Relaxed surfaces of Sr2RuO4 (I4/mmm)

Miller indices refer to the conventional cell with roughly a = 3.9 Å, c = 12.7 Å. A slab's termination, or an adsorbate's site, needn't be the most stable one. Unless it was free, the lattice is the bulk crystal's, which may come from another functional.

A (001) slab with H2O added as an adsorbate (H2O33Ru8Sr16, net moment 13.6 μB), relaxed in RPBE with the first 28 atoms held:
59
Lattice="7.846 0 0 0 7.846 0 0 0 26.1241" pbc="T T F"
O 0 0 6.457
O 3.923 0 6.457
O 0 3.923 6.457
O 3.923 3.923 6.457
Sr 1.961 1.961 6.681
Sr 5.884 1.961 6.681
Sr 1.961 5.884 6.681
Sr 5.884 5.884 6.681
Ru 0 0 8.538
O 1.961 0 8.537
Ru 3.923 0 8.538
O 5.884 0 8.537
O 0 1.961 8.537
O 3.923 1.961 8.537
Ru 0 3.923 8.538
O 1.961 3.923 8.537
Ru 3.923 3.923 8.538
O 5.884 3.923 8.537
O 0 5.884 8.537
O 3.923 5.884 8.537
Sr 1.961 1.961 10.482
Sr 5.884 1.961 10.482
Sr 1.961 5.884 10.482
Sr 5.884 5.884 10.482
O 0 0 10.667
O 3.923 0 10.667
O 0 3.923 10.667
O 3.923 3.923 10.667
O 2.001 1.983 12.991
O 5.845 1.983 12.991
O 1.908 5.898 13.006
O 5.938 5.898 13.006
Sr 3.923 3.9 13.142
Sr 3.923 7.839 13.144
Sr 0 3.922 13.153
Sr 0 7.815 13.154
O 3.923 5.543 15.044
O 2.322 0.015 15.11
O 5.524 0.015 15.11
O 0 1.64 15.058
Ru 1.97 1.977 15.102
Ru 5.876 1.977 15.102
O 1.608 3.942 15.136
O 6.238 3.942 15.136
Ru 1.959 5.901 15.123
Ru 5.887 5.901 15.123
O 3.923 2.338 15.17
O 0 6.268 15.221
Sr 3.923 0.035 17.048
Sr 0 0.131 17.05
Sr 3.923 4.008 17.039
Sr 0 3.757 17.053
O 1.909 1.954 17.176
O 5.937 1.954 17.176
O 2.089 5.911 17.2
O 5.757 5.911 17.2
H 0.831 5.859 18.324
H 7.015 5.859 18.324
O 0 5.803 18.915
